Relaxed structures from a DFT study of Bi on Ir's site at the 1/2⟨110⟩ 60° dislocation in Ir (Fm-3m)

They can include metastable forms and reference structures, such as a clean host or a free molecule. Learned potentials proposed many of the starting structures, and made any amorphous part.

The defect in the dipole's cell (BiIr629), relaxed in PBEsol with the first 417 atoms held:
630
Lattice="41.2196 0 -0.6772 1.2199 26.5685 0.7014 0 0 8.1259" pbc="T T T"
Ir 34.02 0.874 -0.262
Ir 29.19 1.041 -0.292
Ir 24.336 1.26 -0.314
Ir 38.848 0.854 -0.192
Ir 35.643 3.057 -0.193
Ir 30.854 3.17 -0.224
Ir 26.027 3.374 -0.24
Ir 32.51 5.323 -0.163
Ir 27.737 5.492 -0.171
Ir 22.82 5.698 -0.175
Ir 40.429 3.069 -0.131
Ir 37.247 5.254 -0.142
Ir 24.94 7.872 -0.109
Ir 20.484 8.04 -0.073
Ir 26.536 10.019 -0.053
Ir 16.011 7.983 0.024
Ir 21.998 10.23 -0.01
Ir 23.564 12.403 0.025
Ir 17.475 10.246 0.074
Ir 19.005 12.484 0.07
Ir 15.953 14.682 0.139
Ir 20.551 14.695 0.09
Ir 22.118 16.889 0.12
Ir 12.946 10.178 0.213
Ir 14.444 12.432 0.158
Ir 11.351 14.57 0.23
Ir 23.715 19.074 0.159
Ir 25.382 21.24 0.206
Ir 11.497 7.925 0.259
Ir 9.859 12.287 0.304
Ir 27.056 23.379 0.269
Ir 28.732 25.497 0.338
Ir 23.893 25.694 0.313
Ir 8.376 9.992 0.387
Ir 5.27 12.09 0.448
Ir 6.76 14.384 0.36
Ir 2.274 7.549 0.544
Ir 6.922 7.704 0.468
Ir 3.773 9.811 0.503
Ir 2.463 0.949 0.604
Ir 3.997 3.19 0.607
Ir 0.762 5.301 0.563
Ir 5.506 5.436 0.586
Ir 7.292 1.122 0.678
Ir 8.803 3.365 0.669
Ir 10.305 5.602 0.677
Ir 12.145 1.304 0.775
Ir 17.028 1.386 0.948
Ir 13.699 3.519 0.879
Ir 21.9 1.357 1.022
Ir 18.641 3.585 1.041
Ir 36.431 0.846 1.119
Ir 31.609 0.943 1.074
Ir 26.766 1.15 1.052
Ir 33.252 3.097 1.143
Ir 28.447 3.265 1.122
Ir 23.597 3.489 1.104
Ir 15.245 5.711 1.092
Ir 38.034 3.048 1.187
Ir 34.88 5.274 1.2
Ir 39.614 5.263 1.228
Ir 30.131 5.398 1.186
Ir 25.317 5.599 1.183
Ir 20.22 5.746 1.175
Ir 27.206 7.746 1.238
Ir 18.258 8.008 1.315
Ir 22.705 7.995 1.259
Ir 24.265 10.141 1.319
Ir 2.131 25.277 1.271
Ir 19.733 10.259 1.379
Ir 21.284 12.469 1.398
Ir 22.851 14.649 1.43
Ir 5.482 23.209 1.39
Ir 6.988 25.452 1.382
Ir 13.752 7.978 1.495
Ir 15.216 10.219 1.49
Ir 16.726 12.467 1.462
Ir 13.652 14.636 1.533
Ir 18.251 14.704 1.465
Ir 24.428 16.827 1.468
Ir 15.171 16.891 1.512
Ir 19.802 16.921 1.481
Ir 12.038 19.034 1.535
Ir 16.707 19.131 1.51
Ir 21.382 19.122 1.511
Ir 8.789 21.141 1.481
Ir 13.537 21.285 1.504
Ir 18.272 21.353 1.531
Ir 10.291 23.387 1.456
Ir 15.081 23.522 1.514
Ir 11.82 25.629 1.454
Ir 12.154 12.372 1.579
Ir 9.054 14.484 1.645
Ir 10.546 16.768 1.584
Ir 7.398 18.868 1.626
Ir 23.007 21.306 1.554
Ir 24.653 23.467 1.613
Ir 19.867 23.557 1.579
Ir 16.652 25.742 1.564
Ir 21.483 25.749 1.647
Ir 9.222 7.81 1.74
Ir 10.664 10.097 1.656
Ir 7.565 12.187 1.735
Ir 5.95 16.577 1.71
Ir 26.309 25.604 1.682
Ir 6.079 9.893 1.807
Ir 0.049 0.886 1.904
Ir 1.602 3.119 1.934
Ir 3.131 5.362 1.928
Ir 4.603 7.618 1.871
Ir 4.875 1.031 1.997
Ir 6.399 3.274 1.99
Ir 7.892 5.521 1.958
Ir 9.719 1.218 2.072
Ir 11.224 3.461 2.081
Ir 14.583 1.353 2.225
Ir 19.468 1.397 2.347
Ir 16.165 3.555 2.34
Ir 12.782 5.647 2.277
Ir 34.02 0.874 2.447
Ir 29.19 1.041 2.416
Ir 24.336 1.26 2.395
Ir 21.138 3.581 2.435
Ir 38.848 0.854 2.517
Ir 35.643 3.057 2.515
Ir 30.854 3.17 2.485
Ir 26.027 3.374 2.469
Ir 32.51 5.323 2.546
Ir 27.737 5.492 2.538
Ir 17.706 5.741 2.507
Ir 22.82 5.698 2.534
Ir 40.429 3.069 2.577
Ir 37.247 5.254 2.567
Ir 24.94 7.872 2.6
Ir 20.484 8.04 2.636
Ir 16.011 7.983 2.732
Ir 26.536 10.019 2.656
Ir 21.998 10.23 2.698
Ir 23.564 12.403 2.733
Ir 4.559 25.355 2.693
Ir 17.475 10.246 2.783
Ir 19.005 12.484 2.778
Ir 15.953 14.682 2.848
Ir 20.551 14.695 2.799
Ir 17.486 16.921 2.847
Ir 22.118 16.889 2.828
Ir 6.395 21.055 2.807
Ir 11.166 21.22 2.848
Ir 7.888 23.301 2.78
Ir 12.688 23.464 2.837
Ir 9.407 25.544 2.772
Ir 12.946 10.178 2.922
Ir 14.444 12.432 2.867
Ir 11.351 14.57 2.938
Ir 12.857 16.839 2.896
Ir 9.711 18.96 2.923
Ir 14.371 19.093 2.871
Ir 19.045 19.142 2.863
Ir 23.715 19.074 2.867
Ir 25.382 21.24 2.915
Ir 15.905 21.333 2.87
Ir 20.639 21.343 2.898
Ir 17.475 23.554 2.904
Ir 14.233 25.7 2.857
Ir 11.497 7.925 2.968
Ir 9.859 12.287 3.013
Ir 8.244 16.68 2.993
Ir 27.056 23.379 2.977
Ir 22.258 23.529 2.953
Ir 28.732 25.497 3.046
Ir 23.893 25.694 3.022
Ir 19.07 25.762 2.969
Ir 8.376 9.992 3.096
Ir 6.76 14.384 3.069
Ir 6.922 7.704 3.177
Ir 3.773 9.811 3.212
Ir 5.27 12.09 3.156
Ir 2.463 0.949 3.312
Ir 3.997 3.19 3.316
Ir 0.762 5.301 3.272
Ir 5.506 5.436 3.295
Ir 2.274 7.549 3.253
Ir 7.292 1.122 3.386
Ir 8.803 3.365 3.377
Ir 10.305 5.602 3.386
Ir 12.145 1.304 3.484
Ir 13.699 3.519 3.587
Ir 17.028 1.386 3.657
Ir 21.9 1.357 3.731
Ir 18.641 3.585 3.749
Ir 36.431 0.846 3.828
Ir 31.609 0.943 3.783
Ir 26.766 1.15 3.761
Ir 28.447 3.265 3.831
Ir 23.597 3.489 3.813
Ir 15.245 5.711 3.801
Ir 38.034 3.048 3.895
Ir 33.252 3.097 3.852
Ir 34.88 5.274 3.908
Ir 39.614 5.263 3.937
Ir 30.131 5.398 3.894
Ir 25.317 5.599 3.892
Ir 20.22 5.746 3.883
Ir 27.206 7.746 3.947
Ir 18.258 8.008 4.023
Ir 22.705 7.995 3.968
Ir 24.265 10.141 4.028
Ir 2.131 25.277 3.98
Ir 19.733 10.259 4.088
Ir 21.284 12.469 4.106
Ir 22.851 14.649 4.139
Ir 5.482 23.209 4.098
Ir 6.988 25.452 4.091
Ir 13.752 7.978 4.203
Ir 15.216 10.219 4.199
Ir 16.726 12.467 4.17
Ir 13.652 14.636 4.241
Ir 18.251 14.704 4.174
Ir 24.428 16.827 4.177
Ir 15.171 16.891 4.221
Ir 19.802 16.921 4.19
Ir 12.038 19.034 4.244
Ir 16.707 19.132 4.218
Ir 21.382 19.122 4.219
Ir 8.789 21.141 4.19
Ir 13.537 21.285 4.213
Ir 18.272 21.353 4.239
Ir 10.291 23.387 4.164
Ir 15.081 23.522 4.222
Ir 11.82 25.629 4.163
Ir 12.154 12.372 4.288
Ir 10.546 16.768 4.292
Ir 7.398 18.868 4.335
Ir 23.007 21.306 4.263
Ir 24.653 23.467 4.322
Ir 19.867 23.557 4.287
Ir 16.652 25.742 4.273
Ir 9.222 7.81 4.449
Ir 10.664 10.097 4.365
Ir 7.565 12.187 4.444
Ir 9.054 14.484 4.353
Ir 5.95 16.577 4.419
Ir 26.309 25.604 4.39
Ir 21.483 25.749 4.355
Ir 6.079 9.893 4.516
Ir 0.049 0.886 4.613
Ir 1.602 3.119 4.642
Ir 3.131 5.362 4.637
Ir 4.603 7.618 4.579
Ir 4.875 1.031 4.705
Ir 6.399 3.274 4.699
Ir 7.892 5.521 4.667
Ir 9.719 1.218 4.78
Ir 11.224 3.461 4.79
Ir 14.583 1.353 4.933
Ir 16.165 3.555 5.048
Ir 12.782 5.647 4.985
Ir 29.19 1.041 5.125
Ir 24.336 1.26 5.103
Ir 19.468 1.397 5.056
Ir 21.138 3.581 5.144
Ir 34.02 0.874 5.156
Ir 38.848 0.854 5.226
Ir 35.643 3.057 5.224
Ir 30.854 3.17 5.194
Ir 26.027 3.374 5.178
Ir 27.737 5.492 5.246
Ir 17.706 5.741 5.216
Ir 22.82 5.698 5.243
Ir 40.429 3.069 5.286
Ir 32.51 5.323 5.254
Ir 37.247 5.254 5.275
Ir 24.94 7.872 5.308
Ir 20.484 8.04 5.344
Ir 16.011 7.983 5.441
Ir 26.536 10.019 5.365
Ir 21.998 10.23 5.407
Ir 23.564 12.403 5.442
Ir 4.559 25.355 5.402
Ir 17.475 10.246 5.492
Ir 19.005 12.484 5.487
Ir 20.551 14.695 5.508
Ir 22.118 16.889 5.537
Ir 6.395 21.055 5.516
Ir 7.888 23.301 5.489
Ir 12.688 23.464 5.546
Ir 9.407 25.544 5.481
Ir 12.946 10.178 5.63
Ir 14.444 12.432 5.576
Ir 11.351 14.57 5.647
Ir 15.953 14.682 5.556
Ir 12.857 16.839 5.605
Ir 17.486 16.921 5.556
Ir 9.711 18.96 5.631
Ir 14.371 19.093 5.58
Ir 19.045 19.142 5.572
Ir 23.715 19.074 5.576
Ir 11.166 21.22 5.557
Ir 25.382 21.24 5.623
Ir 15.905 21.333 5.579
Ir 20.639 21.343 5.607
Ir 17.475 23.554 5.613
Ir 14.233 25.7 5.565
Ir 11.497 7.925 5.676
Ir 9.859 12.287 5.722
Ir 8.244 16.68 5.702
Ir 27.056 23.379 5.686
Ir 22.258 23.529 5.662
Ir 23.893 25.694 5.73
Ir 19.07 25.762 5.678
Ir 8.376 9.992 5.804
Ir 6.76 14.384 5.778
Ir 28.732 25.497 5.755
Ir 6.922 7.704 5.885
Ir 3.773 9.811 5.921
Ir 5.27 12.09 5.865
Ir 2.463 0.949 6.021
Ir 3.997 3.19 6.024
Ir 0.762 5.301 5.981
Ir 5.506 5.436 6.003
Ir 2.274 7.549 5.961
Ir 7.292 1.122 6.095
Ir 8.803 3.365 6.086
Ir 10.305 5.602 6.094
Ir 12.145 1.304 6.192
Ir 13.699 3.519 6.296
Ir 17.028 1.386 6.366
Ir 21.9 1.357 6.439
Ir 36.431 0.846 6.537
Ir 31.609 0.943 6.492
Ir 26.766 1.15 6.47
Ir 28.447 3.265 6.539
Ir 23.597 3.489 6.521
Ir 18.641 3.585 6.458
Ir 15.245 5.711 6.509
Ir 38.034 3.048 6.604
Ir 33.252 3.097 6.561
Ir 34.88 5.274 6.617
Ir 39.614 5.263 6.645
Ir 30.131 5.398 6.603
Ir 25.317 5.599 6.6
Ir 20.22 5.746 6.592
Ir 27.206 7.746 6.655
Ir 18.258 8.008 6.732
Ir 22.705 7.995 6.677
Ir 24.265 10.141 6.737
Ir 2.131 25.277 6.689
Ir 19.733 10.259 6.796
Ir 21.284 12.469 6.815
Ir 22.851 14.649 6.848
Ir 5.482 23.209 6.807
Ir 6.988 25.452 6.799
Ir 13.752 7.978 6.912
Ir 15.216 10.219 6.908
Ir 16.726 12.467 6.879
Ir 18.251 14.704 6.882
Ir 24.428 16.827 6.886
Ir 15.171 16.891 6.929
Ir 19.802 16.921 6.899
Ir 16.707 19.132 6.927
Ir 21.382 19.122 6.928
Ir 8.789 21.141 6.899
Ir 13.537 21.285 6.922
Ir 18.272 21.353 6.948
Ir 10.291 23.387 6.873
Ir 15.081 23.522 6.931
Ir 11.82 25.629 6.871
Ir 12.154 12.372 6.997
Ir 13.652 14.636 6.95
Ir 10.546 16.768 7.001
Ir 7.398 18.868 7.043
Ir 12.038 19.034 6.952
Ir 23.007 21.306 6.971
Ir 24.653 23.467 7.03
Ir 19.867 23.557 6.996
Ir 16.652 25.742 6.982
Ir 10.664 10.097 7.074
Ir 9.054 14.484 7.062
Ir 5.95 16.577 7.128
Ir 26.309 25.604 7.099
Ir 21.483 25.749 7.064
Ir 9.222 7.81 7.158
Ir 6.079 9.893 7.224
Ir 7.565 12.187 7.153
Ir 0.049 0.886 7.322
Ir 3.131 5.362 7.346
Ir 4.603 7.618 7.288
Ir 4.875 1.031 7.414
Ir 1.602 3.119 7.351
Ir 6.399 3.274 7.407
Ir 7.892 5.521 7.376
Ir 9.719 1.218 7.489
Ir 11.224 3.461 7.498
Ir 14.583 1.353 7.642
Ir 12.782 5.647 7.694
Ir 19.468 1.397 7.765
Ir 16.165 3.555 7.757
Ir 21.138 3.581 7.852
Ir 17.706 5.741 7.925
Ir 4.559 25.355 8.11
Ir 6.395 21.055 8.225
Ir 7.888 23.301 8.198
Ir 9.407 25.544 8.19
Ir 12.857 16.839 8.313
Ir 17.486 16.921 8.265
Ir 9.711 18.96 8.34
Ir 14.371 19.093 8.289
Ir 19.045 19.142 8.28
Ir 11.166 21.22 8.266
Ir 15.905 21.333 8.287
Ir 20.639 21.343 8.316
Ir 12.688 23.464 8.254
Ir 17.475 23.554 8.321
Ir 14.233 25.7 8.274
Ir 8.244 16.68 8.411
Ir 22.258 23.529 8.371
Ir 19.07 25.762 8.387
Ir 34.147 7.496 -0.12
Ir 38.824 7.464 -0.117
Ir 29.5 7.638 -0.12
Ir 35.733 9.686 -0.088
Ir 40.368 9.7 -0.114
Ir 31.113 9.806 -0.074
Ir 37.293 11.887 -0.071
Ir 38.817 14.138 -0.062
Ir 40.347 16.379 -0.084
Ir 41.808 18.627 -0.058
Ir 32.681 11.954 -0.037
Ir 28.115 12.178 -0.008
Ir 34.241 14.089 -0.007
Ir 29.702 14.343 0.033
Bi 35.817 16.388 0.019
Ir 25.143 14.57 0.064
Ir 31.27 16.5 0.085
Ir 26.721 16.738 0.108
Ir 32.844 18.631 0.144
Ir 37.33 18.712 0.115
Ir 28.33 18.902 0.16
Ir 35.255 20.916 0.224
Ir 30.182 21.045 0.212
Ir 40.249 20.888 0.27
Ir 36.849 23.042 0.347
Ir 31.898 23.155 0.289
Ir 3.666 16.477 0.443
Ir 38.473 25.223 0.43
Ir 33.594 25.286 0.366
Ir 0.672 11.951 0.549
Ir 2.173 14.209 0.511
Ir 41.786 23.077 0.466
Ir 36.484 7.465 1.237
Ir 41.16 7.494 1.233
Ir 31.816 7.552 1.233
Ir 41.104 14.158 1.247
Ir 33.418 9.724 1.276
Ir 38.054 9.671 1.253
Ir 28.816 9.9 1.288
Ir 34.989 11.905 1.308
Ir 39.591 11.911 1.258
Ir 30.396 12.068 1.334
Ir 36.553 14.062 1.345
Ir 38.114 16.368 1.348
Ir 3.971 20.986 1.339
Ir 25.839 12.298 1.362
Ir 31.977 14.228 1.372
Ir 27.426 14.462 1.404
Ir 39.558 18.624 1.4
Ir 33.497 16.412 1.459
Ir 28.998 16.627 1.452
Ir 35.034 18.694 1.538
Ir 30.599 18.78 1.51
Ir 26.03 19 1.514
Ir 32.656 20.936 1.571
Ir 37.785 20.891 1.609
Ir 27.771 21.152 1.566
Ir 29.473 23.273 1.632
Ir 34.339 23.065 1.661
Ir 39.332 23.052 1.744
Ir 36.029 25.226 1.747
Ir 31.161 25.385 1.704
Ir 4.467 14.286 1.792
Ir 40.916 25.247 1.847
Ir 1.462 9.745 1.893
Ir 2.973 12.01 1.858
Ir 1.394 16.409 1.878
Ir 2.841 18.655 1.851
Ir 1.483 20.938 2.424
Ir 34.147 7.495 2.589
Ir 38.824 7.464 2.593
Ir 29.501 7.639 2.589
Ir 35.733 9.68 2.621
Ir 40.37 9.697 2.593
Ir 31.112 9.805 2.635
Ir 37.298 11.873 2.644
Ir 38.827 14.129 2.647
Ir 40.356 16.378 2.626
Ir 32.689 11.975 2.673
Ir 28.114 12.178 2.701
Ir 34.263 14.156 2.702
Ir 29.7 14.341 2.742
Ir 41.81 18.632 2.654
Ir 3.048 23.116 2.665
Ir 25.143 14.569 2.772
Ir 35.807 16.371 2.774
Ir 31.255 16.507 2.804
Ir 26.72 16.739 2.818
Ir 37.302 18.588 2.789
Ir 32.824 18.643 2.868
Ir 28.326 18.9 2.867
Ir 35.275 20.932 2.949
Ir 30.183 21.046 2.922
Ir 40.245 20.884 2.982
Ir 31.899 23.156 2.998
Ir 5.107 18.754 3.079
Ir 36.862 23.048 3.059
Ir 38.475 25.225 3.138
Ir 33.593 25.289 3.074
Ir 2.176 14.21 3.218
Ir 3.667 16.476 3.152
Ir 41.784 23.075 3.175
Ir 0.673 11.949 3.256
Ir 36.486 7.461 3.945
Ir 41.161 7.495 3.942
Ir 31.817 7.555 3.942
Ir 33.419 9.731 3.982
Ir 38.052 9.68 3.963
Ir 28.817 9.902 3.997
Ir 34.991 11.916 4.011
Ir 39.598 11.91 3.965
Ir 30.398 12.069 4.041
Ir 36.545 14.118 4.031
Ir 41.112 14.15 3.953
Ir 38.087 16.357 4.034
Ir 3.972 20.985 4.049
Ir 25.839 12.298 4.07
Ir 31.98 14.233 4.08
Ir 27.424 14.464 4.113
Ir 33.542 16.405 4.126
Ir 39.545 18.618 4.107
Ir 29.008 16.626 4.163
Ir 35.067 18.622 4.195
Ir 30.591 18.784 4.222
Ir 26.031 19.002 4.223
Ir 32.684 20.945 4.28
Ir 37.777 20.87 4.299
Ir 27.772 21.152 4.274
Ir 29.473 23.272 4.341
Ir 34.348 23.071 4.368
Ir 31.159 25.385 4.413
Ir 4.467 14.286 4.501
Ir 39.328 23.05 4.451
Ir 36.03 25.232 4.455
Ir 1.463 9.746 4.601
Ir 2.973 12.01 4.566
Ir 1.384 16.409 4.589
Ir 2.844 18.65 4.558
Ir 40.911 25.244 4.556
Ir 1.483 20.936 5.131
Ir 34.147 7.495 5.297
Ir 38.823 7.464 5.298
Ir 29.501 7.639 5.297
Ir 35.733 9.681 5.329
Ir 40.369 9.697 5.303
Ir 31.111 9.804 5.342
Ir 37.301 11.867 5.331
Ir 38.833 14.121 5.344
Ir 40.363 16.372 5.318
Ir 32.69 11.974 5.381
Ir 28.114 12.178 5.409
Ir 34.263 14.155 5.418
Ir 35.825 16.352 5.391
Ir 41.804 18.629 5.363
Ir 3.049 23.115 5.374
Ir 29.699 14.34 5.452
Ir 25.143 14.569 5.481
Ir 31.262 16.504 5.499
Ir 26.719 16.738 5.524
Ir 37.298 18.588 5.53
Ir 32.832 18.641 5.556
Ir 28.325 18.901 5.58
Ir 35.268 20.935 5.636
Ir 30.183 21.046 5.63
Ir 40.246 20.885 5.689
Ir 31.899 23.156 5.706
Ir 5.107 18.754 5.788
Ir 36.851 23.051 5.76
Ir 38.47 25.225 5.848
Ir 33.593 25.288 5.783
Ir 2.176 14.209 5.929
Ir 3.667 16.475 5.858
Ir 41.787 23.075 5.883
Ir 0.673 11.95 5.967
Ir 36.484 7.465 6.654
Ir 41.16 7.495 6.651
Ir 31.816 7.552 6.651
Ir 33.419 9.726 6.689
Ir 38.053 9.672 6.675
Ir 28.816 9.9 6.706
Ir 34.99 11.906 6.715
Ir 39.592 11.91 6.677
Ir 30.395 12.068 6.748
Ir 36.563 14.05 6.697
Ir 41.105 14.158 6.666
Ir 38.13 16.346 6.698
Ir 25.839 12.298 6.779
Ir 31.977 14.225 6.789
Ir 27.425 14.461 6.822
Ir 33.506 16.397 6.809
Ir 39.55 18.619 6.814
Ir 3.973 20.985 6.758
Ir 28.998 16.628 6.872
Ir 35.048 18.69 6.884
Ir 30.601 18.779 6.927
Ir 26.029 19.001 6.932
Ir 32.661 20.938 6.988
Ir 37.789 20.903 6.984
Ir 27.772 21.152 6.983
Ir 29.473 23.273 7.05
Ir 34.34 23.067 7.081
Ir 31.16 25.385 7.122
Ir 4.467 14.287 7.21
Ir 39.335 23.055 7.163
Ir 36.029 25.227 7.164
Ir 1.462 9.746 7.31
Ir 2.973 12.01 7.275
Ir 1.392 16.409 7.299
Ir 2.841 18.653 7.265
Ir 40.916 25.247 7.264
Ir 1.486 20.936 7.841
Ir 3.05 23.117 8.082
Ir 5.106 18.754 8.496
